Relaxed structures: Ag3Sn with Au on 5 of 18 Ag sites and Bi on 1 of 6 Sn sites

The cell and atoms relaxed within their starting symmetry. The learned potential PET-MAD chose the sites of any additives.

The crystal (Ag13Au5BiSn5), relaxed in r2SCAN:
24
Lattice="7.1789 -0.0507 0.0775 3.2493 6.9438 -0.0083 0.6705 1.5237 9.1892" pbc="T T T"
Ag 4.547 5.047 0.296
Au 2.271 3.15 0.528
Sn 6.565 2.82 1.132
Ag 4.188 0.979 1.223
Ag 1.334 0.635 1.756
Sn 9.336 5.755 2.093
Au 6.465 5.354 2.507
Ag 4.154 3.594 2.75
Ag 8.54 3.238 3.435
Au 6.347 1.343 3.66
Bi 3.342 1.007 4.151
Ag 4.163 6.121 4.288
Ag 8.541 5.733 4.981
Sn 6.115 3.938 5.084
Au 3.273 3.692 5.667
Ag 0.934 1.798 5.874
Ag 5.332 1.372 6.507
Au 6.235 6.402 6.748
Sn 3.339 6.153 7.197
Ag 8.125 4.273 7.467
Ag 5.297 3.943 8.002
Sn 2.928 2.122 8.092
Ag 7.178 1.788 8.74
Ag 8.137 6.856 8.941
